Relaxed crystal structures

Cs2NaAlP2 (Ibam), relaxed in rev-vdW-DF2:
{"group": "Ibam", "cell": {"a": 6.708, "b": 16.025, "c": 6.377}, "sites": [["Cs", "8j", 0.2287, 0.1756, 0], ["Na", "4a", 0, 0, 0.25], ["Al", "4b", 0.5, 0, 0.25], ["P", "8j", 0.1972, 0.4179, 0]]}

CsNaTe (P4/nmm), relaxed in rev-vdW-DF2:
{"group": "P4/nmm", "origin": 2, "cell": {"a": 5.275, "c": 8.556}, "sites": [["Na", "2a", 0.75, 0.25, 0], ["Te", "2c", 0.25, 0.25, 0.2028], ["Cs", "2c", 0.25, 0.25, 0.6545]]}

NaHTe (R3m), relaxed in rev-vdW-DF2:
{"group": "R3m", "cell": {"a": 4.986, "c": 10.066}, "sites": [["Na", "3a", 0, 0, 0.5], ["Te", "3a", 0, 0, -0.0118], ["H", "3a", 0, 0, 0.1562]]}

NaHSe (P21/m), relaxed in rev-vdW-DF2:
{"group": "P2_1/m", "cell": {"a": 6.186, "b": 4.662, "c": 4.079, "beta": 101.1}, "sites": [["Na", "2e", 0.7587, 0.25, 0.2514], ["Se", "2e", 0.2425, 0.25, 0.2319], ["H", "2e", 0.4006, 0.25, 0.5587]]}

Na3AgTe2 (Ibam), relaxed in rev-vdW-DF2:
{"group": "Ibam", "cell": {"a": 7.171, "b": 13.738, "c": 7.82}, "sites": [["Ag", "4c", 0, 0, 0], ["Na", "4b", 0.5, 0, 0.25], ["Na", "8g", 0, 0.2276, 0.25], ["Te", "8j", 0.2734, 0.1315, 0]]}

Na3AgS2 (Ibam), relaxed in rev-vdW-DF2:
{"group": "Ibam", "cell": {"a": 6.396, "b": 12.514, "c": 6.935}, "sites": [["Ag", "4c", 0, 0, 0], ["Na", "4b", 0.5, 0, 0.25], ["Na", "8g", 0, 0.2318, 0.25], ["S", "8j", 0.2711, 0.1316, 0]]}

CsNa2BP2 (I4/mmm), relaxed in rev-vdW-DF2:
{"group": "I4/mmm", "cell": {"a": 5.082, "c": 12.547}, "sites": [["B", "2a", 0, 0, 0], ["Cs", "2b", 0, 0, 0.5], ["Na", "4d", 0, 0.5, 0.25], ["P", "4e", 0, 0, 0.1416]]}

NaH2Se(SeH) (P21), relaxed in rev-vdW-DF2:
{"group": "P2_1", "cell": {"a": 6.256, "b": 8.235, "c": 4.427, "beta": 85.17}, "sites": [["Na", "2a", 0.6558, 0, 0.823], ["Se", "2a", 0.9467, 0.3294, 0.9535], ["Se", "2a", 0.5606, 0.6663, 0.6491], ["H", "2a", 0.7799, 0.454, 0.8717], ["H", "2a", 0.8329, 0.3079, 0.2618], ["H", "2a", 0.7494, 0.6144, 0.4453]]}

NaH2Se(SeH) (Cc), relaxed in rev-vdW-DF2:
{"group": "Cc", "cell": {"a": 7.626, "b": 7.543, "c": 9.555, "beta": 122.36}, "sites": [["Na", "4a", 0, -0.0274, 0], ["Se", "4a", 0.7718, 0.1409, 0.1444], ["Se", "4a", 0.3774, 0.1832, 0.2908], ["H", "4a", 0.5366, 0.181, 0.2409], ["H", "4a", 0.9191, 0.2927, 0.1992], ["H", "4a", 0.475, 0.0198, 0.3934]]}

NaH2Se(SeH) (P21), relaxed in r2SCAN:
{"group": "P2_1", "cell": {"a": 6.321, "b": 8.304, "c": 4.526, "beta": 86.94}, "sites": [["Na", "2a", 0.6444, 0, 0.8172], ["Se", "2a", 0.9568, 0.3307, 0.9521], ["Se", "2a", 0.5461, 0.6671, 0.6676], ["H", "2a", 0.7859, 0.4482, 0.888], ["H", "2a", 0.8588, 0.2985, 0.2489], ["H", "2a", 0.7345, 0.6164, 0.4877]]}

NaH2S(SeH) (Cc), relaxed in rev-vdW-DF2:
{"group": "Cc", "cell": {"a": 7.49, "b": 7.424, "c": 9.489, "beta": 123.03}, "sites": [["Na", "4a", 0, -0.0136, 0], ["Se", "4a", 0.7636, 0.1418, 0.1445], ["S", "4a", 0.3792, 0.1804, 0.2916], ["H", "4a", 0.5242, 0.1844, 0.244], ["H", "4a", 0.9175, 0.2932, 0.1986], ["H", "4a", 0.4723, 0.0292, 0.3866]]}

Na(NH3)I (Cc), relaxed in rev-vdW-DF2:
{"group": "Cc", "cell": {"a": 7.869, "b": 8.067, "c": 9.348, "beta": 124.35}, "sites": [["Na", "4a", 0, -0.0623, 0], ["I", "4a", 0.7167, 0.0916, 0.1038], ["N", "4a", 0.2822, 0.1161, 0.1815], ["H", "4a", 0.3525, 0.084, 0.3094], ["H", "4a", 0.3973, 0.1092, 0.1608], ["H", "4a", 0.2424, 0.239, 0.1713]]}

CsNa2BAs2 (I4/mmm), relaxed in rev-vdW-DF2:
{"group": "I4/mmm", "cell": {"a": 5.191, "c": 13.083}, "sites": [["B", "2a", 0, 0, 0], ["Cs", "2b", 0, 0, 0.5], ["Na", "4d", 0, 0.5, 0.25], ["As", "4e", 0, 0, 0.1432]]}

KNa2BN2 (I4/mmm), relaxed in rev-vdW-DF2:
{"group": "I4/mmm", "cell": {"a": 4.199, "c": 10.375}, "sites": [["B", "2a", 0, 0, 0], ["K", "2b", 0, 0, 0.5], ["Na", "4d", 0, 0.5, 0.25], ["N", "4e", 0, 0, 0.1301]]}

NaH2S(SeH) (Pmc21), relaxed in rev-vdW-DF2:
{"group": "Pmc2_1", "cell": {"a": 4.443, "b": 7.209, "c": 6.756}, "sites": [["Na", "2a", 0, 0.0626, 0], ["H", "2b", 0.5, 0.3486, 0.2146], ["H", "4c", 0.2191, 0.2955, 0.5635], ["S", "2a", 0, 0.3501, 0.6965], ["Se", "2b", 0.5, 0.1502, 0.2744]]}

NaH2S(SeH) (P21), relaxed in rev-vdW-DF2:
{"group": "P2_1", "cell": {"a": 6.396, "b": 8.014, "c": 4.119, "beta": 85.8}, "sites": [["Na", "2a", 0.71, 0, 0.7892], ["S", "2a", 0.9409, 0.3346, 0.9157], ["Se", "2a", 0.5581, 0.6646, 0.68], ["H", "2a", 0.7937, 0.4532, 0.8291], ["H", "2a", 0.8237, 0.3002, 0.1996], ["H", "2a", 0.6639, 0.618, 0.3585]]}
